Relaxed structures: amorphous Mg38Si32Al30 oxide

A learned potential made each cell by melting and quenching, and DFT then relaxed it at 0 K.

A cell of the glass, with its volume free (Al12Mg15O59Si13), relaxed in r2SCAN+rVV10:
99
Lattice="10.575 0 0 0 10.575 0 0 0 10.575" pbc="T T T"
O 4.539 2.044 0.235
Al 3.306 3.33 0.202
Si 3.789 0.578 0.345
O 4.241 7.369 0.281
O 5.028 10.1 0.441
O 4.059 4.771 0.666
O 8.433 10.175 1.006
Mg 0.39 1.745 1.074
O 2.059 2.652 1.165
Si 8.441 3.832 1.218
Si 4.67 6.084 1.29
O 6.251 6.075 1.291
O 6.978 3.151 1.577
Mg 10.268 6.709 1.593
O 9.622 2.879 1.702
O 3.15 0.405 1.841
O 8.713 5.254 1.936
O 8.401 7.773 1.892
O 1.205 8.014 2.09
Mg 3.062 8.23 2.139
Al 7.481 6.402 2.439
Si 8.317 9.318 2.369
Mg 5.158 10.324 2.616
O 3.995 6.506 2.718
Al 2.408 1.853 2.842
O 0.657 1.449 3.039
Al 6.785 2.618 3.237
O 9.655 9.6 3.231
O 6.975 9.656 3.201
O 3.29 3.291 3.531
Al 0.403 8.443 3.544
Al 10.105 2.774 3.583
O 5.668 1.334 3.707
O 0.282 4.339 3.708
O 3.981 9.081 3.708
O 10.106 6.906 3.757
O 8.344 2.705 3.954
Mg 3.219 5.15 3.998
O 6.684 6.365 4.04
O 5.81 3.783 4.101
O 3.079 1.059 4.399
Si 0.263 5.688 4.543
Mg 10.344 0.254 4.582
Al 4.371 2.333 4.573
Mg 4.987 7.608 4.647
O 1.236 9.428 4.733
O 1.778 6.195 4.82
Al 2.898 9.967 4.864
Si 6.166 5.102 4.977
Mg 7.007 10.531 5.142
O 10.313 2.09 5.345
O 4.685 5.536 5.501
O 8.828 10.394 5.824
Mg 8.374 3.005 5.925
O 10.011 5.494 5.953
O 5.823 9.175 6.015
O 7.171 4.729 6.173
O 6.93 1.699 6.263
O 3.692 7.782 6.254
O 4.469 2.602 6.402
O 3.396 10.219 6.63
Mg 2.242 6.594 6.682
O 8.948 7.864 6.917
Si 4.489 9.02 6.903
Al 10.514 1.678 7.014
O 2.369 4.703 7.077
Si 9.661 6.483 7.198
Si 5.818 2.117 7.308
Al 9.166 9.56 7.282
Mg 4.31 4.496 7.416
O 1.565 2.159 7.518
O 0.133 10.554 7.644
O 9.281 2.734 7.699
Mg 3.316 1.25 7.798
O 0.564 6.87 7.815
Mg 6.919 5.219 8.092
O 5.234 0.896 8.2
Si 1.833 3.653 8.161
O 6.042 3.418 8.31
O 8.845 5.546 8.252
O 4.795 8.684 8.533
O 5.177 6.048 8.557
O 2.72 6.947 8.84
Al 9.49 3.996 8.882
O 8.361 9.717 8.893
O 3.205 3.362 9.004
O 0.619 4.011 9.128
Si 4.283 7.228 9.209
Al 0.986 10.419 9.226
Si 1.135 7.211 9.358
Mg 6.157 10.211 9.366
O 1.008 8.777 9.611
O 2.65 0.45 9.672
O 7.433 1.196 9.903
Si 8.671 0.212 10.112
O 10.266 0.71 10.144
Mg 6.367 2.731 10.248
O 8.305 3.9 10.173
O 0.461 6.331 10.462

A cell of the glass, with its volume free (Al12Mg16O60Si13), relaxed in r2SCAN+rVV10:
101
Lattice="10.5857 0 0 0 10.5857 0 0 0 10.5857" pbc="T T T"
Al 4.181 2.671 0.056
Mg 3.603 10.482 0.294
O 8.658 2.763 0.448
O 1.793 6.338 0.408
Si 6.401 9.538 0.404
Mg 9.689 9.004 0.741
O 1.797 0.647 0.77
Al 7.561 4.247 0.795
Al 5.418 6.649 0.993
Al 2.822 7.731 0.981
O 9.676 7.023 1.107
O 7.832 9.53 1.129
Al 10.048 3.546 1.288
O 6.46 5.402 1.373
O 5.23 10.107 1.428
O 4.251 2.275 1.819
O 8.847 4.605 2.027
O 4.182 7.279 2.075
O 1.916 8.602 2.153
O 0.592 2.953 2.384
Mg 1.467 1.291 2.612
Al 9.379 6.161 2.581
O 10.041 9.447 2.607
Mg 5.487 0.866 3.059
Mg 8.12 9.442 3.132
O 3.376 4.497 3.158
Si 0.865 9.072 3.248
Si 3.903 2.972 3.289
Mg 4.59 8.761 3.373
O 0.297 5.719 3.497
Mg 1.491 4.11 3.658
O 8.55 7.152 3.696
O 6.467 8.452 3.677
O 7.235 0.536 3.795
O 2.603 2.217 4.02
O 1.348 10.44 3.994
O 4.081 10.5 4.001
O 5.158 2.651 4.239
Mg 4.292 5.835 4.237
O 6.228 5.789 4.362
Si 7.094 7.159 4.427
O 0.737 8.079 4.562
Si 0.544 6.493 4.928
O 4.181 7.651 5.039
Al 2.803 0.41 5.086
Si 7.702 0.648 5.333
O 1.875 5.704 5.484
O 8.882 10.125 5.506
O 8.086 2.233 5.618
Mg 0.225 9.936 5.843
O 9.99 6.259 5.985
Mg 4.662 2.923 6.135
O 7.23 7.341 6.055
O 1.34 0.997 6.204
O 4.272 4.853 6.188
O 2.785 9.528 6.317
Mg 6.253 5.621 6.366
Si 3.929 8.409 6.425
O 6.678 0.353 6.592
O 3.789 1.238 6.761
O 7.997 4.516 6.819
Al 2.897 5.642 6.936
Mg 7.213 9.032 6.933
Si 7.768 2.902 7.029
Al 9.448 5.377 7.321
O 0.382 8.658 7.307
O 5.157 8.901 7.436
Si 2.276 1.393 7.457
O 3.269 7.299 7.512
O 6.176 3.127 7.612
O 2.244 2.935 7.845
O 10.281 4.021 8.021
Mg 5.247 0.425 8.102
O 8.466 2.097 8.277
O 5.794 5.718 8.307
Si 9.919 8.192 8.415
O 8.557 9.038 8.4
Mg 1.994 8.85 8.473
O 2.147 5.342 8.611
O 9.617 6.56 8.642
O 1.741 0.364 8.709
Si 6.277 4.317 8.903
Mg 4.87 7.514 8.945
Al 1.2 3.742 8.981
Mg 8.338 0.283 9.219
Al 9.289 3.266 9.39
O 7.816 4.478 9.51
O 4.14 1.274 9.634
O 6.481 10.418 9.61
O 0.372 2.337 9.768
O 0.317 8.194 9.773
Si 0.829 0.804 10.068
Si 2.817 5.38 10.141
O 3.205 8.696 10.114
O 10.024 0.034 10.187
O 5.598 3.597 10.176
O 4.204 6.128 10.312
Al 10.584 6.426 10.347
O 2.761 3.794 10.443
O 10.561 4.599 10.429
O 5.994 7.987 10.559

A cell of the glass, with its volume free (Al12Mg15O59Si13), relaxed in r2SCAN+rVV10:
99
Lattice="10.4563 0 0 0 10.4563 0 0 0 10.4563" pbc="T T T"
O 8.85 5.601 0.5
O 0.86 6.771 0.473
Si 7.852 6.922 0.782
O 7.283 10.139 0.943
O 2.891 0.158 1.038
O 3.16 5.231 1.073
Mg 1.341 1.621 1.166
Si 3.593 3.648 1.334
O 8.86 8.035 1.302
O 2.876 7.889 1.365
O 0.635 9.516 1.518
O 6.676 6.55 1.817
Si 2.247 9.335 1.784
Mg 9.567 4.206 1.969
Al 1.894 6.223 1.989
O 10.04 2.293 2.056
O 5.087 3.69 2.115
O 2.533 2.855 2.249
O 6.697 1.716 2.353
Si 7.245 0.242 2.451
Al 6.335 4.949 2.459
O 0.575 5.25 2.66
Mg 9.784 8.736 2.832
O 7.854 4.308 2.967
O 8.791 0.184 3.176
Si 9.78 1.535 3.432
O 6.413 9.681 3.4
Al 5.445 2.292 3.452
O 2.255 9.264 3.456
Mg 6.171 7.623 3.638
O 4.225 1.022 3.668
O 2.51 6.633 3.694
O 5.482 5.755 3.766
O 0.705 0.988 4.04
Mg 2.754 2.331 4.182
O 10.225 7.503 4.272
Si 2.918 8.026 4.413
O 4.486 8.451 4.353
Mg 0.925 5.691 4.518
Al 5.047 10.17 4.486
O 4.479 3.468 4.683
O 9.21 2.366 4.77
Mg 8.152 4.146 4.843
O 7.642 7.503 4.819
O 6.415 1.716 4.91
Si 5.067 4.971 5.094
O 1.675 3.714 5.233
Mg 1.444 10.084 5.212
Si 9.073 7.201 5.385
Mg 8.039 1.089 5.815
O 6.424 4.37 5.824
O 9.213 5.525 5.837
O 2.191 8.398 5.814
O 2.444 1.176 5.873
Mg 0.59 2.077 5.897
O 4.265 6.001 5.996
Al 5.913 2.715 6.266
O 4.982 10.305 6.306
O 1.327 5.855 6.482
Si 1.795 4.345 6.752
O 9.606 7.949 6.75
O 7.788 9.961 6.842
O 0.02 0.409 6.958
Al 3.72 0.938 6.998
O 7.388 2.317 7.214
O 4.658 2.351 7.399
O 0.796 3.276 7.514
Mg 1.133 7.558 7.474
Al 6.169 9.62 7.453
Al 8.999 5.381 7.644
Al 3.688 6.19 7.609
Al 9.359 9.485 7.627
O 5.753 7.978 7.726
O 3.066 4.487 7.758
O 7.401 5.89 7.829
Al 1.186 0.272 8.462
O 2.946 0.381 8.463
O 8.983 3.741 8.532
O 2.726 7.255 8.523
Si 6.32 6.75 8.588
O 10.167 6.159 8.7
O 0.537 9.112 8.656
Si 7.587 2.84 8.75
Mg 4.567 3.734 8.857
O 4.932 5.901 8.951
O 6.031 0.008 9.088
Al 0.106 3.019 9.105
O 8.638 9.539 9.29
O 6.395 3.605 9.396
O 0.677 1.475 9.67
O 8.117 1.593 9.672
Si 7.499 0.088 9.854
O 7.031 7.343 9.922
Mg 4.046 0.829 10.047
Si 10.368 5.681 10.23
Mg 3.37 6.818 10.245
O 3.767 2.807 10.4
O 0.412 4.147 10.404
Mg 10.228 8.668 10.413

A cell of the glass, with its volume free (Al12Mg15O59Si13), relaxed in r2SCAN+rVV10:
99
Lattice="10.4443 0 0 0 10.4443 0 0 0 10.4443" pbc="T T T"
O 8.645 2.095 0.043
O 0.763 2.954 0.007
O 4.117 8.739 0.06
O 5.232 0.646 0.201
Al 6.949 1.489 0.235
Mg 5.199 4.253 0.188
O 3.506 3.185 0.431
Al 5.829 9.349 0.411
O 0.109 9.236 0.592
O 7.455 10.158 0.689
O 2.737 0.425 1.061
Al 3.955 1.618 1.082
O 9.123 4.725 1.067
Mg 1.754 3.696 1.492
O 1.639 5.595 1.608
Al 3.46 9.406 1.714
O 6.847 2.085 1.87
Mg 8.781 2.927 1.974
O 5.791 4.488 2.018
O 2.105 8.264 2.114
Si 0.497 8.738 2.096
O 5.414 8.892 2.128
Mg 10.266 5.538 2.516
O 10.004 7.511 2.47
Mg 7.434 0.31 2.675
O 9.178 1.167 2.786
O 4.386 2.116 2.806
Al 2.346 6.59 2.798
O 4.026 6.328 2.935
O 0.518 3.629 3.042
Al 6.1 3.044 3.184
Si 5.367 5.512 3.207
O 0.439 9.748 3.425
O 3.588 10.114 3.39
O 6.478 6.701 3.453
Si 6.114 8.31 3.515
O 7.575 8.997 3.56
O 7.793 3.4 3.807
Si 9.987 0.589 4.008
Si 4.43 0.922 3.98
O 9.082 5.665 4.124
Mg 8.836 7.574 4.065
O 6.068 1.066 4.257
O 1.543 6.438 4.348
O 0.856 1.494 4.441
O 5.389 4.393 4.416
Si 0.805 3.142 4.569
O 5.272 8.608 4.832
Si 8.589 4.346 4.86
Mg 2.099 10.338 4.938
O 9.009 0.302 5.282
O 3.608 1.146 5.327
O 2.166 3.608 5.303
O 9.896 3.502 5.416
O 9.873 8.171 5.641
Al 1.026 7.51 5.669
O 2.43 8.586 5.738
Mg 2.552 5.413 5.757
Mg 7.183 0.786 5.902
Al 4.088 8.073 5.998
O 7.736 4.648 6.234
O 4.149 6.354 6.158
Mg 5.736 5.258 6.301
Mg 3.458 2.568 6.526
O 0.67 0.054 6.609
Al 9.479 9.517 6.724
O 1.169 6.305 6.977
O 7.511 9.561 6.977
O 7.196 2.274 7.333
O 4.936 3.705 7.347
O 4.821 8.886 7.445
O 6.684 6.968 7.478
Al 8.198 3.769 7.701
Si 6.412 8.573 7.663
O 2.062 2.16 7.805
Si 1.23 0.795 7.921
O 4.787 1.192 7.894
Si 5.717 2.466 8.075
O 9.703 3.27 8.313
O 9.784 8.922 8.443
Si 1.252 6.18 8.599
O 2.107 10.111 8.72
Mg 4.023 10.149 8.925
O 10.426 0.922 8.975
O 7.793 4.951 9.042
O 2.504 5.228 8.958
Al 6.77 6.541 9.235
Mg 2.31 3.36 9.304
O 10.302 5.781 9.292
O 1.75 7.577 9.293
O 6.573 8.619 9.326
Al 0.835 9.075 9.405
Si 9.972 2.353 9.611
O 6.145 2.795 9.626
O 5.269 6.02 9.896
Mg 3.561 6.9 9.858
Si 8.958 5.528 10.139
Mg 8.647 8.911 10.128
O 8.175 6.962 10.328

A cell of the glass, with its volume free (Al12Mg16O60Si13), relaxed in r2SCAN+rVV10:
101
Lattice="10.6159 0 0 0 10.6159 0 0 0 10.6159" pbc="T T T"
O 6.244 9.545 0.117
Mg 4.861 2.404 0.346
O 4.784 7.234 0.294
O 2.926 3.064 0.628
Al 4.185 5.596 0.646
O 8.453 5.405 0.696
O 0.338 3.963 0.753
Al 1.448 10.594 0.813
O 3.194 10.57 0.753
O 5.381 4.298 1.006
Si 5.729 8.37 0.984
Si 1.535 2.963 1.416
O 0.93 1.476 1.491
Si 0.453 7.802 1.523
O 9.478 7.689 1.57
O 5.221 1.038 1.903
O 6.715 7.481 1.95
Al 8.199 6.58 1.981
O 0.959 9.301 1.966
Si 4.032 10.466 2.123
O 4.818 9.031 2.243
O 3.703 5.497 2.343
O 1.122 6.666 2.492
Mg 10.153 4.552 2.579
Al 5.024 4.194 2.838
O 7.916 0.802 2.895
O 1.371 3.671 2.91
Si 6.36 1.35 3.074
O 6.516 2.992 3.055
O 8.661 5.599 3.345
O 3.076 0.075 3.415
Al 2.576 6.28 3.402
O 9.085 3.109 3.54
Mg 5.415 7.445 3.474
O 4.019 3.005 3.681
O 6.027 5.367 3.723
Mg 1.19 10.137 3.783
Si 8.95 1.531 3.925
Al 7.6 4.264 3.852
O 3.529 7.551 4.115
O 10.423 0.907 4.256
Al 2.465 3.425 4.256
O 5.75 0.638 4.37
O 2.587 5.13 4.838
Mg 3.901 1.16 4.929
O 6.62 7.854 4.906
O 2.064 2.099 5.31
O 1.265 8.731 5.29
O 8.207 1.51 5.42
Mg 6.364 5.885 5.589
Al 3.005 8.316 5.579
O 9.294 8.442 5.556
O 7.441 4.202 5.655
Al 0.427 1.751 5.8
Si 7.726 8.216 5.989
O 0.277 6.35 6.113
Mg 6.526 0.59 6.158
Si 0.113 7.903 6.176
O 3.797 9.742 6.155
O 10.186 3.234 6.317
Al 8.46 3 6.373
Si 3.233 5.422 6.392
O 5.02 2.015 6.537
O 4.813 5.088 6.48
O 3.101 7 6.768
O 7.63 6.812 6.896
O 7.482 9.569 6.877
O 0.122 0.641 7.064
Mg 0.405 4.806 7.188
O 2.349 4.473 7.328
Mg 5.885 3.831 7.545
Mg 9.35 10.085 7.621
O 7.534 2.586 7.825
O 0.092 8.492 7.754
Al 3.765 9.856 7.889
Si 4.462 1.569 7.982
O 2.985 0.886 8.078
O 5.297 0.156 8.279
O 5.659 7.8 8.293
Si 6.959 6.826 8.438
Mg 1.132 1.097 8.595
O 6.643 5.272 8.82
O 2.849 8.716 8.799
O 4.544 2.858 8.94
Mg 3.954 7.11 8.939
O 8.256 0.342 9.007
O 10.198 5.087 8.999
Mg 6.821 9.509 8.957
O 1.044 2.918 9.121
Mg 2.783 3.831 9.185
Al 1.148 8.676 9.183
Si 7.905 1.874 9.303
O 8.046 7.657 9.295
Si 10.441 3.716 9.81
O 3.291 5.528 9.802
O 0.804 10.269 9.842
O 9.171 2.74 9.863
Mg 9.479 6.609 10.083
O 6.751 2.325 10.319
O 0.72 7.57 10.509
Mg 7.068 4.318 10.559
